Relaxed structures from a DFT study of an O vacancy near the interface of monoclinic ZrO2(001) on amorphous SiO2

They can include metastable forms and reference structures, such as a clean host or a free molecule. Learned potentials proposed many of the starting structures, and made any amorphous part.

A periodic cell (O355Si78Zr100, charge -1, net moment 1 μB), relaxed in HSE06:
533
Lattice="11.6852 11.6515 0 -11.4247 11.6515 0 0 0 26.6745" pbc="T T T"
O 0.549 4.125 0.097
O 2.897 8.712 0.134
O -3.529 8.909 0.125
O 8.027 8.9 0.137
O -8.056 11.428 0.107
O 3.494 11.427 0.095
O -0.81 13.5 0.146
O 0.682 15.779 0.092
O 3.026 20.37 0.124
O -0.942 1.843 0.154
O 1.181 6.815 0.232
O 1.32 18.466 0.236
O -5.179 15.843 0.356
O 6.375 15.848 0.355
O 0.599 9.392 0.527
O -8.617 13.959 0.54
O 2.938 13.961 0.534
O 0.73 21.041 0.537
O -1.818 5.36 0.559
O -3.902 11.936 0.649
O -1.687 17.007 0.556
Zr -5.788 11.498 0.688
Zr 5.748 11.49 0.727
O 7.642 11.925 0.675
O -6.082 7.103 0.813
O 5.461 7.102 0.835
Zr 3.544 6.835 1.04
Zr -1.459 9.086 1.007
Zr 3.684 18.489 1.017
Zr -1.336 20.734 1.018
Zr 0.812 2.256 1.28
Zr -3.711 4.522 1.289
Zr 0.946 13.909 1.276
Zr -3.579 16.171 1.289
Zr -2.22 12.449 1.44
Zr 9.323 12.447 1.45
Zr -6.63 14.874 1.434
Zr 4.92 14.878 1.431
Zr 0.149 5.645 1.625
Zr -9.113 10.19 1.586
Zr 2.453 10.196 1.59
Zr 0.277 17.294 1.624
Zr -4.678 8.056 1.7
Zr 6.871 8.055 1.715
O 3.689 4.928 1.812
O -10.2 11.98 1.819
O 1.353 11.984 1.812
O 3.814 16.593 1.798
O -5.626 9.823 1.914
O 5.948 9.82 1.946
O -3.027 14.362 1.855
O 8.529 14.365 1.85
O -0.812 7.425 2.048
O -0.684 19.07 2.051
O -1.351 10.792 2.431
O 10.204 10.791 2.437
O -5.913 13.122 2.391
O 5.65 13.132 2.39
O -3.749 6.226 2.496
O -3.621 17.871 2.491
O 0.921 3.823 2.586
O -8.237 8.452 2.607
O 3.322 8.461 2.619
O 1.051 15.474 2.583
O -0.624 1.762 2.789
O 1.759 6.329 2.826
O -2.848 8.736 2.751
O 8.708 8.729 2.762
O -7.649 11.052 2.82
O 3.932 11.063 2.78
O -0.497 13.414 2.784
O 1.874 17.977 2.838
O -5.052 15.689 2.874
O 6.502 15.701 2.874
O -1.128 5.176 3.267
O 1.266 9.836 3.292
O -3.224 12.217 3.315
O 8.338 12.225 3.338
O -7.861 14.523 3.265
O 3.698 14.538 3.253
O -1.005 16.818 3.26
O 1.397 21.476 3.298
O 5.944 7.643 3.545
O -5.614 7.656 3.525
Zr 2.663 4.657 3.749
Zr -11.197 11.66 3.703
Zr 0.367 11.669 3.701
Zr -4.205 13.968 3.744
Zr 7.344 13.976 3.749
Zr 2.796 16.306 3.744
Zr -1.964 7.044 3.757
Zr -6.662 9.436 3.788
Zr 4.899 9.434 3.83
Zr -1.845 18.683 3.76
Zr -2.801 10.398 4.127
Zr 8.75 10.395 4.148
Zr -7.416 12.72 4.059
Zr 4.157 12.716 4.057
Zr -0.6 3.393 4.199
Zr -5.172 5.749 4.211
Zr 1.809 8.026 4.168
Zr -0.468 15.044 4.198
Zr -5.045 17.396 4.213
Zr 1.926 19.662 4.166
O 2.089 12.464 4.439
O 4.378 5.41 4.529
O -4.823 10.109 4.503
O 6.741 10.094 4.521
O -9.461 12.436 4.457
O 4.51 17.084 4.521
O -2.61 3.072 4.553
O -0.213 7.617 4.606
O -2.481 14.708 4.556
O -0.095 19.262 4.612
O 1.313 3.666 5.145
O 10.646 10.649 5.073
O -0.923 10.664 5.074
O -5.525 12.988 5.066
O 6.031 13.039 5.059
O 1.44 15.339 5.141
O -3.143 17.627 5.139
O -3.269 6.002 5.155
O -7.884 8.333 5.193
O 3.672 8.28 5.198
O 4.371 10.889 5.338
O -0.294 1.48 5.385
O 2.102 6.107 5.446
O -2.489 8.458 5.418
O -7.111 10.806 5.391
O -0.16 13.137 5.387
O -4.744 15.449 5.437
O 6.818 15.482 5.442
O -2.378 20.103 5.433
O 2.242 17.778 5.454
O 1.402 9.059 5.948
O -7.801 13.721 5.942
O 3.752 13.753 5.929
O -0.968 4.434 5.998
O 8.377 11.349 5.991
O -3.198 11.418 5.954
O -0.843 16.089 5.995
O 1.511 20.703 5.951
O -5.54 6.671 6.089
O 6.012 6.651 6.101
Zr 1.611 1.744 6.338
Zr -5.203 11.05 6.34
Zr 1.759 13.39 6.334
Zr -2.997 4.093 6.4
Zr 3.966 6.404 6.428
Zr -0.572 8.688 6.391
Zr 6.322 10.951 6.368
Zr -2.872 15.748 6.396
Zr 4.106 18.056 6.425
Zr -0.475 20.333 6.397
Zr -1.434 12.079 6.742
Zr 10.104 12.07 6.739
Zr 5.495 14.412 6.745
Zr 0.789 5.103 6.825
Zr -3.777 7.415 6.826
Zr -8.417 9.734 6.782
Zr 3.221 9.731 6.769
Zr -6.067 14.424 6.751
Zr 0.915 16.756 6.822
Zr -3.672 19.078 6.844
O -9.381 11.536 7.088
O 2.206 11.55 7.091
O 4.416 4.567 7.194
O -4.754 9.206 7.153
O -2.359 13.919 7.189
O 9.183 13.914 7.178
O 4.556 16.231 7.191
O -0.127 6.911 7.283
O 0.004 18.562 7.288
O -0.592 10.376 7.672
O -5.178 12.718 7.693
O 6.369 12.726 7.715
O -0.467 22.02 7.672
O 1.656 3.388 7.757
O -2.918 5.719 7.812
O -7.523 8.033 7.806
O 4.014 7.999 7.831
O 1.785 15.045 7.754
O -2.8 17.362 7.819
O 0.126 1.29 8.002
O -6.709 10.597 7.978
O 4.876 10.583 8.002
O 0.256 12.938 7.999
O -4.333 15.3 8.039
O 7.23 15.311 8.043
O 2.474 5.945 8.083
O -2.099 8.255 8.089
O 2.617 17.61 8.082
O -1.97 19.894 8.091
O 2.032 9.376 8.533
O -2.543 11.737 8.55
O 2.147 21.024 8.54
O 9.041 11.761 8.575
O -7.12 14.099 8.582
O 4.422 14.105 8.571
O -0.319 4.744 8.667
O -4.838 7.095 8.727
O 6.738 7.12 8.717
O -0.193 16.391 8.662
Zr -10.458 11.2 8.928
Zr 1.133 11.198 8.915
Zr -3.441 13.547 8.948
Zr 8.102 13.547 8.946
Zr 3.349 4.24 9.023
Zr -5.829 8.882 8.99
Zr 5.725 8.874 8.993
Zr 3.487 15.892 9.015
Zr -1.232 6.57 9.124
Zr -1.103 18.216 9.125
Zr -6.689 12.256 9.321
Zr 4.894 12.261 9.318
Zr 0.156 2.921 9.417
Zr -2.097 9.931 9.383
Zr 9.424 9.931 9.368
Zr 0.293 14.571 9.413
Zr -4.394 5.257 9.473
Zr 2.514 7.629 9.479
Zr -4.262 16.913 9.466
Zr 2.643 19.272 9.486
O -8.695 11.89 9.716
O 2.878 11.898 9.716
O -4.089 9.601 9.783
O 7.453 9.603 9.788
O -1.839 2.455 9.934
O -1.704 14.088 9.939
O -6.277 16.592 9.904
O 5.28 16.584 9.918
O 0.537 7.169 9.964
O 0.671 18.81 9.969
O -0.223 10.228 10.229
O -0.111 21.868 10.228
O -4.796 12.508 10.291
O 6.773 12.507 10.309
O 2.153 14.863 10.35
O 2.021 3.195 10.354
O -2.539 5.424 10.449
O -7.114 7.808 10.431
O 4.429 7.788 10.447
O -2.41 17.067 10.447
O 0.474 0.983 10.606
O -6.355 10.302 10.565
O 5.192 10.319 10.584
O 0.62 12.643 10.605
O -4.021 14.969 10.573
O 7.533 14.971 10.58
O 2.861 5.617 10.676
O 2.998 17.287 10.678
O -1.771 7.961 10.8
O -1.644 19.595 10.805
O 2.118 8.934 11.141
O -7.075 13.278 11.111
O 4.49 13.3 11.105
O 2.25 20.574 11.142
O -2.516 11.048 11.18
O 9.028 11.034 11.19
O -0.218 3.908 11.305
O -0.091 15.563 11.297
Zr -2.268 3.66 11.64
O -4.803 6.194 11.588
Zr -9.09 12.858 11.58
Zr 2.48 12.867 11.571
Zr -2.139 15.31 11.637
O -4.673 17.84 11.578
Zr 4.744 5.982 11.664
Zr -4.427 10.539 11.658
Zr 7.115 10.539 11.67
Zr 4.881 17.622 11.674
Zr 0.116 8.325 11.756
Zr -5.251 13.874 11.824
Zr 6.309 13.876 11.833
Zr 0.238 19.967 11.758
Zr -7.687 9.544 11.931
Zr 3.863 9.554 11.937
Zr -0.718 11.634 11.875
Zr 10.823 11.62 11.875
Zr 1.57 4.623 12.073
Zr 1.697 16.28 12.068
O -3.948 8.839 12.439
O 7.596 8.831 12.44
O -8.504 11.231 12.388
O 3.051 11.245 12.397
Zr -3.074 7.101 12.456
O -6.392 15.519 12.539
Zr -2.95 18.748 12.456
O 1.475 6.942 12.601
O 5.172 15.531 12.551
O 1.602 18.588 12.606
O -0.469 9.922 12.734
O -0.338 21.565 12.739
O 2.567 2.908 12.907
O -4.181 12.341 12.928
O 7.373 12.342 12.94
O -1.735 13.299 12.882
O 9.822 13.293 12.886
O 2.701 14.569 12.9
O -7.547 7.79 13.049
O -2.118 4.981 13.147
O 4.007 7.802 13.059
O -6.055 10.605 13.134
O -3.755 14.743 13.085
O 7.81 14.745 13.091
O -1.992 16.624 13.149
O 5.495 10.608 13.153
O -10.746 12.266 13.216
O 0.804 12.276 13.226
O 3.31 5.463 13.308
O -0.985 7.123 13.255
O 3.437 17.107 13.313
O -0.857 18.767 13.257
Si 2.727 6.95 13.62
Si -7.394 14.76 13.586
Si 4.16 14.771 13.589
Si 2.857 18.595 13.62
O 0.482 4.839 13.686
O -6.632 13.252 13.656
O 4.925 13.262 13.653
Si -3.138 13.371 13.696
Si 8.421 13.37 13.702
O 0.608 16.482 13.682
Si -0.878 5.628 13.986
Si -0.751 17.271 13.986
O 1.582 9.88 14.314
Si -6.375 11.704 14.275
Si 5.173 11.716 14.283
O 1.717 21.524 14.31
O -3.398 7.004 14.448
Si -10.74 11.334 14.521
Si 0.806 11.34 14.528
O -3.268 18.653 14.451
O 2.29 7.458 15.1
O -7.622 11.149 15.1
O -0.696 11.063 15.123
O 10.87 11.061 15.124
O 3.918 11.18 15.106
O -7.472 15.223 15.089
O 4.075 15.22 15.095
O 2.428 19.107 15.101
O -3.23 13.348 15.322
O 8.328 13.349 15.329
O -5.287 11.9 15.442
O 6.261 11.911 15.45
O -1.044 5.404 15.588
Si 1.627 8.857 15.584
O -0.914 17.046 15.588
Si 1.761 20.504 15.583
O -2.486 9.149 15.684
O 9.075 9.148 15.681
O -9.925 11.998 15.777
O 1.61 11.999 15.794
Si -3.228 7.705 15.874
Si -3.093 19.355 15.875
O 0.096 8.726 16.067
Si -1.1 9.835 16.109
O 0.23 20.372 16.066
Si -0.964 21.484 16.108
Si -8.636 11.182 16.334
Si 2.907 11.191 16.344
Si -4.532 13.037 16.286
Si 7.023 13.045 16.292
O -4.677 7.904 16.541
O 6.885 7.904 16.547
O -5.433 14.382 16.523
O 6.127 14.394 16.525
Si -6.823 15.235 16.551
Si 4.732 15.241 16.554
O -9.042 9.643 16.7
O 2.512 9.647 16.7
O 4.755 5.148 16.91
O 4.881 16.807 16.904
Si -1.188 5.86 17.127
O -2.418 6.9 17.054
Si -1.054 17.507 17.127
O -2.279 18.552 17.054
O -7.936 14.582 17.514
O 3.627 14.588 17.524
O 0.181 6.572 17.615
O -1.215 10.415 17.597
O 10.345 10.413 17.595
O -8.015 11.934 17.609
O 3.527 11.939 17.621
O 0.318 18.214 17.613
O -6.909 7.733 17.726
O 4.647 7.731 17.717
O -4.203 12.404 17.738
O 7.35 12.41 17.743
Si -5.407 8.36 17.888
Si 6.145 8.362 17.887
Si 4.224 6.19 18.035
O -5.188 9.951 17.99
O 6.362 9.954 17.986
Si 4.356 17.842 18.037
O -1.423 4.694 18.273
O 2.643 6.088 18.265
O -1.294 16.344 18.275
O 2.777 17.736 18.277
Si -8.356 13.31 18.397
Si 3.199 13.318 18.408
O 1.499 1.665 18.745
Si -4.476 11.172 18.78
Si 7.076 11.172 18.779
O 1.63 13.337 18.757
Si 1.191 6.437 18.86
Si 1.322 18.084 18.864
Si -1.42 10.712 19.155
Si 10.134 10.71 19.153
O -4.86 7.743 19.297
O 6.684 7.751 19.302
O 4.997 5.724 19.371
O -3.024 10.81 19.427
O 8.53 10.806 19.421
O 5.138 17.367 19.365
O -0.634 12.072 19.519
O 10.916 12.071 19.52
O 1.256 7.81 19.689
O -7.434 13.374 19.704
O 4.125 13.378 19.712
O 1.382 19.459 19.689
Si -0.752 4.41 19.753
O 0.625 5.265 19.82
Si -0.627 16.062 19.759
O 0.752 16.915 19.825
Si 0.385 1.474 19.907
O -5.547 11.515 19.941
O 6.008 11.514 19.942
Si 0.514 13.131 19.915
O -0.738 9.531 20.035
O -0.609 21.181 20.034
O -0.387 2.875 20.052
O -0.266 14.527 20.065
Si -5.374 6.477 20.159
Si 6.17 6.485 20.164
O -4.138 5.486 20.397
O -4.017 17.145 20.401
O -9.732 10.204 20.516
O 1.824 10.207 20.515
Si 0.707 9.022 20.576
Si 0.835 20.672 20.577
Si -6.592 12.46 20.725
Si 4.966 12.459 20.729
O -1.725 4.845 20.975
O -1.602 16.503 20.976
O -10.241 12.639 21.253
O 1.313 12.64 21.259
Si -3.185 5.02 21.614
O -6.037 6.874 21.591
O 5.508 6.879 21.598
Si -9.341 11.325 21.635
Si 2.216 11.326 21.636
O 3.819 11.649 21.58
O -7.738 11.65 21.579
O -5.62 13.431 21.559
O 5.941 13.423 21.569
Si -3.062 16.68 21.616
O 0.557 8.581 22.132
O -6.168 15.917 22.103
O 5.399 15.912 22.098
O 0.683 20.233 22.132
O -3.66 15.264 22.202
O 7.904 15.256 22.201
Si -5.169 14.69 22.442
Si 6.395 14.685 22.446
Si 5.085 5.766 22.697
O -3.197 6.2 22.749
Si 5.222 17.413 22.689
O -3.072 17.859 22.752
O -9.804 10.696 23.077
O 1.758 10.694 23.078
O 3.597 5.892 23.249
O 3.73 17.535 23.233
Si 0.781 9.431 23.492
Si 0.902 21.084 23.492
O -5.477 5.915 23.959
O -0.643 9.932 24.042
O -5.351 14.14 23.962
O 6.212 14.146 23.969
O -5.348 17.565 23.964
O -0.524 21.583 24.04
Si -4.064 6.659 24.061
Si -3.938 18.315 24.066
O -4.312 8.232 24.315
O 7.233 8.233 24.329
O -1.192 12.366 24.438
O 10.358 12.362 24.446
O -0.205 3.002 24.526
O 1.739 4.698 24.463
O -0.076 14.66 24.519
O 1.871 16.352 24.456
O -3.151 10.482 24.565
O 8.393 10.482 24.58
Si 3.246 5.203 24.683
O 1.367 8.501 24.677
O -7.868 13.111 24.68
O 3.692 13.117 24.674
Si 3.38 16.854 24.671
O 1.487 20.156 24.678
O -0.729 5.531 24.852
Si -1.633 10.867 24.891
Si 9.914 10.862 24.898
O -0.596 17.188 24.851
Si -6.588 14.105 24.984
Si 4.972 14.107 24.988
O -7.237 15.573 25.023
O 4.321 15.576 25.023
Si 0.354 4.383 25.164
Si 0.486 16.04 25.16
Si -0.349 1.622 25.311
Si -0.215 13.28 25.303
O -3.296 6.078 25.363
Si -4.163 9.482 25.359
Si 7.383 9.481 25.378
O -3.164 17.73 25.364
O -10.271 12.724 25.747
O 1.286 12.73 25.738
O -5.493 10.28 25.777
O 6.055 10.273 25.81
O 3.597 17.888 25.835
O 3.463 6.224 25.858
Si -1.761 6.258 25.86
Si -1.63 17.912 25.86
O -1.322 7.771 26.092
Si -8.638 12.757 26.068
Si 2.92 12.759 26.06
O -1.186 19.423 26.098
Si 1.4 8.299 26.28
Si 1.526 19.95 26.28
O -6.154 13.512 26.444
O 5.398 13.514 26.449
O 10.058 10.843 26.514
O -1.495 10.85 26.507
